Relaxed structures from a DFT study of CH4 adsorbed on Mo/N-terminated β-Mo2N(001)

They can include metastable forms and reference structures, such as a clean host or a free molecule. Learned potentials proposed many of the starting structures, and made any amorphous part.

A slab (CH4Mo72N36), relaxed in rev-vdW-DF2 with the first 72 atoms held:
113
Lattice="12.0037 0 0 -3.0009 9.0027 0 0 0 27.5" pbc="T T F"
Mo 1.511 1.5 6
Mo 7.512 1.5 6
Mo -1.49 4.501 6
Mo 4.511 4.501 6
Mo 1.51 7.502 6
Mo 7.512 7.502 6
N 0.01 0 6.094
N 6.012 0 6.094
N 3.011 3.001 6.094
N 9.013 3.001 6.094
N 0.01 6.002 6.094
N 6.012 6.002 6.094
Mo 4.511 1.5 6.189
Mo 10.513 1.5 6.189
Mo 1.511 4.501 6.189
Mo 7.512 4.501 6.189
Mo -1.49 7.502 6.189
Mo 4.511 7.502 6.189
Mo 3.011 0 7.997
Mo 9.013 0 7.997
Mo 0.01 3.001 7.997
Mo 6.012 3.001 7.997
Mo 3.011 6.002 7.997
Mo 9.013 6.002 7.997
N 1.511 1.5 8.091
N 7.512 1.5 8.091
N -1.49 4.501 8.091
N 4.511 4.501 8.091
N 1.51 7.502 8.091
N 7.512 7.502 8.091
Mo 0.01 0 8.185
Mo 6.012 0 8.185
Mo 3.011 3.001 8.185
Mo 9.013 3.001 8.185
Mo 0.01 6.002 8.185
Mo 6.012 6.002 8.185
Mo 4.511 1.5 9.993
Mo 10.513 1.5 9.993
Mo 1.511 4.501 9.993
Mo 7.512 4.501 9.993
Mo -1.49 7.502 9.993
Mo 4.511 7.502 9.993
N 3.011 0 10.088
N 9.013 0 10.088
N 0.01 3.001 10.088
N 6.012 3.001 10.088
N 3.011 6.002 10.088
N 9.013 6.002 10.088
Mo 1.511 1.5 10.182
Mo 7.512 1.5 10.182
Mo -1.49 4.501 10.182
Mo 4.511 4.501 10.182
Mo 1.51 7.502 10.182
Mo 7.512 7.502 10.182
Mo 0.01 0 11.99
Mo 6.012 0 11.99
Mo 3.011 3.001 11.99
Mo 9.013 3.001 11.99
Mo 0.01 6.002 11.99
Mo 6.012 6.002 11.99
N 4.511 1.5 12.084
N 10.513 1.5 12.084
N 1.511 4.501 12.084
N 7.512 4.501 12.084
N -1.49 7.502 12.084
N 4.511 7.502 12.084
Mo 3.011 0 12.178
Mo 9.013 0 12.178
Mo 0.01 3.001 12.178
Mo 6.012 3.001 12.178
Mo 3.011 6.002 12.178
Mo 9.013 6.002 12.178
N 6.008 0.002 14.061
N 3.01 2.997 14.061
N 9.013 3 14.062
N 0.011 6.005 14.061
N 6.011 6.003 14.062
N -2.987 9.001 14.061
Mo 1.52 1.491 14.174
Mo 7.513 1.501 14.159
Mo -1.491 4.502 14.156
Mo 4.512 4.501 14.156
Mo 1.501 7.511 14.174
Mo 7.512 7.501 14.159
Mo 4.51 1.5 14.27
Mo 10.514 1.502 14.263
Mo 1.51 4.501 14.264
Mo 7.512 4.501 14.264
Mo -1.489 7.503 14.269
Mo 4.511 7.501 14.263
Mo 3.011 0 16.015
Mo 9.013 0 15.981
Mo 0.006 3.002 15.983
Mo 6.011 2.999 15.98
Mo 3.014 6 15.983
Mo 9.014 6.004 15.98
Mo 6.034 -0.001 16.056
Mo 11.991 0.001 16.056
Mo 3.009 3.025 16.057
Mo 9.014 2.999 16.06
Mo 0.012 5.978 16.057
Mo 6.011 6.004 16.06
N 1.501 1.51 16.322
N 7.517 1.502 16.329
N -1.497 4.501 16.327
N 4.518 4.502 16.327
N 1.52 7.492 16.322
N 7.508 7.5 16.329
H 3.664 0.667 18.34
H -0.623 8.35 18.319
C 3.017 0.001 18.944
H 2.363 0.627 19.561
H 0.662 8.364 19.557

A slab (CH4Mo72N36), relaxed in rev-vdW-DF2 with the first 72 atoms held:
113
Lattice="12.0037 0 0 -3.0009 9.0027 0 0 0 27.5" pbc="T T F"
Mo 1.511 1.5 6
Mo 7.512 1.5 6
Mo -1.49 4.501 6
Mo 4.511 4.501 6
Mo 1.51 7.502 6
Mo 7.512 7.502 6
N 0.01 0 6.094
N 6.012 0 6.094
N 3.011 3.001 6.094
N 9.013 3.001 6.094
N 0.01 6.002 6.094
N 6.012 6.002 6.094
Mo 4.511 1.5 6.189
Mo 10.513 1.5 6.189
Mo 1.511 4.501 6.189
Mo 7.512 4.501 6.189
Mo -1.49 7.502 6.189
Mo 4.511 7.502 6.189
Mo 3.011 0 7.997
Mo 9.013 0 7.997
Mo 0.01 3.001 7.997
Mo 6.012 3.001 7.997
Mo 3.011 6.002 7.997
Mo 9.013 6.002 7.997
N 1.511 1.5 8.091
N 7.512 1.5 8.091
N -1.49 4.501 8.091
N 4.511 4.501 8.091
N 1.51 7.502 8.091
N 7.512 7.502 8.091
Mo 0.01 0 8.185
Mo 6.012 0 8.185
Mo 3.011 3.001 8.185
Mo 9.013 3.001 8.185
Mo 0.01 6.002 8.185
Mo 6.012 6.002 8.185
Mo 4.511 1.5 9.993
Mo 10.513 1.5 9.993
Mo 1.511 4.501 9.993
Mo 7.512 4.501 9.993
Mo -1.49 7.502 9.993
Mo 4.511 7.502 9.993
N 3.011 0 10.088
N 9.013 0 10.088
N 0.01 3.001 10.088
N 6.012 3.001 10.088
N 3.011 6.002 10.088
N 9.013 6.002 10.088
Mo 1.511 1.5 10.182
Mo 7.512 1.5 10.182
Mo -1.49 4.501 10.182
Mo 4.511 4.501 10.182
Mo 1.51 7.502 10.182
Mo 7.512 7.502 10.182
Mo 0.01 0 11.99
Mo 6.012 0 11.99
Mo 3.011 3.001 11.99
Mo 9.013 3.001 11.99
Mo 0.01 6.002 11.99
Mo 6.012 6.002 11.99
N 4.511 1.5 12.084
N 10.513 1.5 12.084
N 1.511 4.501 12.084
N 7.512 4.501 12.084
N -1.49 7.502 12.084
N 4.511 7.502 12.084
Mo 3.011 0 12.178
Mo 9.013 0 12.178
Mo 0.01 3.001 12.178
Mo 6.012 3.001 12.178
Mo 3.011 6.002 12.178
Mo 9.013 6.002 12.178
N 0.01 0 14.05
N 6.012 0 14.061
N 3.011 3.001 14.062
N 9.014 2.999 14.062
N 0.008 6.003 14.062
N 6.012 6.002 14.062
Mo 1.506 1.496 14.156
Mo 7.515 1.5 14.161
Mo -1.491 4.501 14.161
Mo 4.511 4.501 14.164
Mo 1.508 7.503 14.161
Mo 7.517 7.507 14.156
Mo 4.508 1.497 14.263
Mo 10.514 1.497 14.27
Mo 1.509 4.498 14.264
Mo 7.514 4.504 14.264
Mo -1.492 7.506 14.27
Mo 4.515 7.506 14.263
Mo 3.024 0.008 15.977
Mo 0.016 3.014 15.976
Mo 6.013 2.998 15.98
Mo 3.009 6.005 15.98
Mo 9.007 5.988 15.975
Mo 5.998 8.995 15.977
Mo 0.01 0 16.076
Mo 6.012 0 16.059
Mo 3.021 3.013 16.06
Mo 9.01 3.002 16.059
Mo 0.013 6.001 16.059
Mo 6.001 5.99 16.06
N 1.517 1.507 16.304
N 7.512 1.5 16.327
N -1.49 4.501 16.33
N 4.511 4.501 16.333
N 1.511 7.502 16.327
N 7.506 7.495 16.304
H 11.366 0.662 18.344
H -2.349 8.338 18.342
C -2.998 8.996 18.952
H 0.65 0.621 19.575
H 8.35 8.359 19.557

A slab (CH4Mo72N36), relaxed in rev-vdW-DF2 with the first 72 atoms held:
113
Lattice="12.0037 0 0 -3.0009 9.0027 0 0 0 27.5" pbc="T T F"
Mo 1.511 1.5 6
Mo 7.512 1.5 6
Mo -1.49 4.501 6
Mo 4.511 4.501 6
Mo 1.51 7.502 6
Mo 7.512 7.502 6
N 0.01 0 6.094
N 6.012 0 6.094
N 3.011 3.001 6.094
N 9.013 3.001 6.094
N 0.01 6.002 6.094
N 6.012 6.002 6.094
Mo 4.511 1.5 6.189
Mo 10.513 1.5 6.189
Mo 1.511 4.501 6.189
Mo 7.512 4.501 6.189
Mo -1.49 7.502 6.189
Mo 4.511 7.502 6.189
Mo 3.011 0 7.997
Mo 9.013 0 7.997
Mo 0.01 3.001 7.997
Mo 6.012 3.001 7.997
Mo 3.011 6.002 7.997
Mo 9.013 6.002 7.997
N 1.511 1.5 8.091
N 7.512 1.5 8.091
N -1.49 4.501 8.091
N 4.511 4.501 8.091
N 1.51 7.502 8.091
N 7.512 7.502 8.091
Mo 0.01 0 8.185
Mo 6.012 0 8.185
Mo 3.011 3.001 8.185
Mo 9.013 3.001 8.185
Mo 0.01 6.002 8.185
Mo 6.012 6.002 8.185
Mo 4.511 1.5 9.993
Mo 10.513 1.5 9.993
Mo 1.511 4.501 9.993
Mo 7.512 4.501 9.993
Mo -1.49 7.502 9.993
Mo 4.511 7.502 9.993
N 3.011 0 10.088
N 9.013 0 10.088
N 0.01 3.001 10.088
N 6.012 3.001 10.088
N 3.011 6.002 10.088
N 9.013 6.002 10.088
Mo 1.511 1.5 10.182
Mo 7.512 1.5 10.182
Mo -1.49 4.501 10.182
Mo 4.511 4.501 10.182
Mo 1.51 7.502 10.182
Mo 7.512 7.502 10.182
Mo 0.01 0 11.99
Mo 6.012 0 11.99
Mo 3.011 3.001 11.99
Mo 9.013 3.001 11.99
Mo 0.01 6.002 11.99
Mo 6.012 6.002 11.99
N 4.511 1.5 12.084
N 10.513 1.5 12.084
N 1.511 4.501 12.084
N 7.512 4.501 12.084
N -1.49 7.502 12.084
N 4.511 7.502 12.084
Mo 3.011 0 12.178
Mo 9.013 0 12.178
Mo 0.01 3.001 12.178
Mo 6.012 3.001 12.178
Mo 3.011 6.002 12.178
Mo 9.013 6.002 12.178
N 6.012 -0.001 14.062
N 3.01 3.002 14.062
N 9.013 3.004 14.061
N 0.007 6.004 14.061
N 6.015 6 14.061
N -2.991 9 14.062
Mo 1.511 1.5 14.158
Mo 7.511 1.501 14.158
Mo -1.499 4.51 14.171
Mo 4.511 4.5 14.16
Mo 1.511 7.503 14.16
Mo 7.52 7.494 14.172
Mo 4.511 1.5 14.265
Mo 10.513 1.5 14.264
Mo 1.511 4.501 14.264
Mo 7.512 4.501 14.268
Mo -1.49 7.503 14.267
Mo 4.512 7.503 14.264
Mo 9.011 0.002 15.983
Mo 0.013 2.999 15.982
Mo 6.012 3.002 15.981
Mo 3.011 6.002 15.982
Mo 9.016 6.005 16.005
Mo 0.01 9.001 15.98
Mo 0.01 0.016 16.058
Mo 3.01 3.002 16.06
Mo 9.013 2.983 16.057
Mo 0.026 6.002 16.057
Mo 5.995 6 16.057
Mo 3.012 9.001 16.061
N 1.515 1.5 16.327
N 7.507 1.5 16.327
N -1.483 4.492 16.32
N 4.508 4.499 16.329
N 1.514 7.503 16.329
N 7.503 7.509 16.321
H 9.384 6.415 18.269
H 9.127 4.804 19.063
C 8.907 5.875 19.119
H 7.825 6.046 19.12
H 9.358 6.306 20.023

A slab (CH4Mo72N36), relaxed in rev-vdW-DF2 with the first 72 atoms held:
113
Lattice="12.0037 0 0 -3.0009 9.0027 0 0 0 27.5" pbc="T T F"
Mo 1.511 1.5 6
Mo 7.512 1.5 6
Mo -1.49 4.501 6
Mo 4.511 4.501 6
Mo 1.51 7.502 6
Mo 7.512 7.502 6
N 0.01 0 6.094
N 6.012 0 6.094
N 3.011 3.001 6.094
N 9.013 3.001 6.094
N 0.01 6.002 6.094
N 6.012 6.002 6.094
Mo 4.511 1.5 6.189
Mo 10.513 1.5 6.189
Mo 1.511 4.501 6.189
Mo 7.512 4.501 6.189
Mo -1.49 7.502 6.189
Mo 4.511 7.502 6.189
Mo 3.011 0 7.997
Mo 9.013 0 7.997
Mo 0.01 3.001 7.997
Mo 6.012 3.001 7.997
Mo 3.011 6.002 7.997
Mo 9.013 6.002 7.997
N 1.511 1.5 8.091
N 7.512 1.5 8.091
N -1.49 4.501 8.091
N 4.511 4.501 8.091
N 1.51 7.502 8.091
N 7.512 7.502 8.091
Mo 0.01 0 8.185
Mo 6.012 0 8.185
Mo 3.011 3.001 8.185
Mo 9.013 3.001 8.185
Mo 0.01 6.002 8.185
Mo 6.012 6.002 8.185
Mo 4.511 1.5 9.993
Mo 10.513 1.5 9.993
Mo 1.511 4.501 9.993
Mo 7.512 4.501 9.993
Mo -1.49 7.502 9.993
Mo 4.511 7.502 9.993
N 3.011 0 10.088
N 9.013 0 10.088
N 0.01 3.001 10.088
N 6.012 3.001 10.088
N 3.011 6.002 10.088
N 9.013 6.002 10.088
Mo 1.511 1.5 10.182
Mo 7.512 1.5 10.182
Mo -1.49 4.501 10.182
Mo 4.511 4.501 10.182
Mo 1.51 7.502 10.182
Mo 7.512 7.502 10.182
Mo 0.01 0 11.99
Mo 6.012 0 11.99
Mo 3.011 3.001 11.99
Mo 9.013 3.001 11.99
Mo 0.01 6.002 11.99
Mo 6.012 6.002 11.99
N 4.511 1.5 12.084
N 10.513 1.5 12.084
N 1.511 4.501 12.084
N 7.512 4.501 12.084
N -1.49 7.502 12.084
N 4.511 7.502 12.084
Mo 3.011 0 12.178
Mo 9.013 0 12.178
Mo 0.01 3.001 12.178
Mo 6.012 3.001 12.178
Mo 3.011 6.002 12.178
Mo 9.013 6.002 12.178
N 0.009 0.001 14.062
N 6.012 0.004 14.061
N 3.015 2.999 14.061
N 9.009 3.003 14.061
N 0.011 6.001 14.062
N 6.011 5.998 14.061
Mo 1.51 1.5 14.159
Mo 7.502 1.51 14.174
Mo -1.49 4.502 14.159
Mo 4.521 4.492 14.174
Mo 1.51 7.503 14.156
Mo 7.513 7.502 14.156
Mo 4.512 1.501 14.27
Mo 10.513 1.5 14.263
Mo 1.511 4.502 14.263
Mo 7.511 4.5 14.269
Mo -1.49 7.502 14.264
Mo 4.511 7.502 14.263
Mo 3.012 0.002 15.98
Mo 0.01 3.001 15.981
Mo 6.012 3.002 16.014
Mo 3.008 6.004 15.983
Mo 9.012 6 15.98
Mo 6.015 9.001 15.983
Mo 0.009 0.002 16.06
Mo 2.988 3.002 16.056
Mo 9.035 3 16.056
Mo 0.011 6 16.06
Mo 6.01 6.025 16.057
Mo 3.013 8.978 16.056
N 1.506 1.499 16.329
N 7.522 1.49 16.322
N -1.486 4.503 16.329
N 4.502 4.511 16.322
N 1.504 7.502 16.327
N 7.519 7.503 16.327
H 5.338 2.337 18.345
H 6.653 3.628 18.308
C 6.004 2.99 18.94
H 6.65 2.352 19.554
H 5.38 3.647 19.557

A slab (CH4Mo72N36), relaxed in rev-vdW-DF2 with the first 72 atoms held:
113
Lattice="12.0037 0 0 -3.0009 9.0027 0 0 0 27.5" pbc="T T F"
Mo 1.511 1.5 6
Mo 7.512 1.5 6
Mo -1.49 4.501 6
Mo 4.511 4.501 6
Mo 1.51 7.502 6
Mo 7.512 7.502 6
N 0.01 0 6.094
N 6.012 0 6.094
N 3.011 3.001 6.094
N 9.013 3.001 6.094
N 0.01 6.002 6.094
N 6.012 6.002 6.094
Mo 4.511 1.5 6.189
Mo 10.513 1.5 6.189
Mo 1.511 4.501 6.189
Mo 7.512 4.501 6.189
Mo -1.49 7.502 6.189
Mo 4.511 7.502 6.189
Mo 3.011 0 7.997
Mo 9.013 0 7.997
Mo 0.01 3.001 7.997
Mo 6.012 3.001 7.997
Mo 3.011 6.002 7.997
Mo 9.013 6.002 7.997
N 1.511 1.5 8.091
N 7.512 1.5 8.091
N -1.49 4.501 8.091
N 4.511 4.501 8.091
N 1.51 7.502 8.091
N 7.512 7.502 8.091
Mo 0.01 0 8.185
Mo 6.012 0 8.185
Mo 3.011 3.001 8.185
Mo 9.013 3.001 8.185
Mo 0.01 6.002 8.185
Mo 6.012 6.002 8.185
Mo 4.511 1.5 9.993
Mo 10.513 1.5 9.993
Mo 1.511 4.501 9.993
Mo 7.512 4.501 9.993
Mo -1.49 7.502 9.993
Mo 4.511 7.502 9.993
N 3.011 0 10.088
N 9.013 0 10.088
N 0.01 3.001 10.088
N 6.012 3.001 10.088
N 3.011 6.002 10.088
N 9.013 6.002 10.088
Mo 1.511 1.5 10.182
Mo 7.512 1.5 10.182
Mo -1.49 4.501 10.182
Mo 4.511 4.501 10.182
Mo 1.51 7.502 10.182
Mo 7.512 7.502 10.182
Mo 0.01 0 11.99
Mo 6.012 0 11.99
Mo 3.011 3.001 11.99
Mo 9.013 3.001 11.99
Mo 0.01 6.002 11.99
Mo 6.012 6.002 11.99
N 4.511 1.5 12.084
N 10.513 1.5 12.084
N 1.511 4.501 12.084
N 7.512 4.501 12.084
N -1.49 7.502 12.084
N 4.511 7.502 12.084
Mo 3.011 0 12.178
Mo 9.013 0 12.178
Mo 0.01 3.001 12.178
Mo 6.012 3.001 12.178
Mo 3.011 6.002 12.178
Mo 9.013 6.002 12.178
N 6.012 0 14.049
N 0.01 0 14.061
N 3.013 2.999 14.062
N 9.013 3.001 14.062
N 0.01 6.002 14.062
N 6.01 6.003 14.062
Mo 1.513 1.5 14.161
Mo 7.507 1.496 14.156
Mo -1.49 4.501 14.164
Mo 4.512 4.501 14.161
Mo 1.515 7.507 14.155
Mo 7.51 7.502 14.161
Mo 4.512 1.497 14.27
Mo 10.51 1.497 14.263
Mo 1.513 4.504 14.264
Mo 7.511 4.498 14.264
Mo -1.486 7.505 14.263
Mo 4.511 7.506 14.27
Mo 9.026 0.007 15.976
Mo 0.012 2.997 15.98
Mo 6.018 3.014 15.976
Mo 3.005 5.988 15.975
Mo 9.012 6.005 15.98
Mo -0.003 8.995 15.977
Mo 0.01 0 16.059
Mo 6.011 0.001 16.076
Mo 3.008 3.002 16.059
Mo 9.023 3.013 16.06
Mo 0 5.99 16.06
Mo 6.016 6.001 16.059
N 1.51 1.5 16.327
N 7.519 1.507 16.304
N -1.49 4.501 16.333
N 4.512 4.501 16.33
N 1.505 7.495 16.303
N 7.514 7.502 16.327
H 5.371 0.635 18.325
H 3.681 8.332 18.367
C 3.017 8.995 18.955
H 6.647 0.649 19.567
H 2.365 8.365 19.57
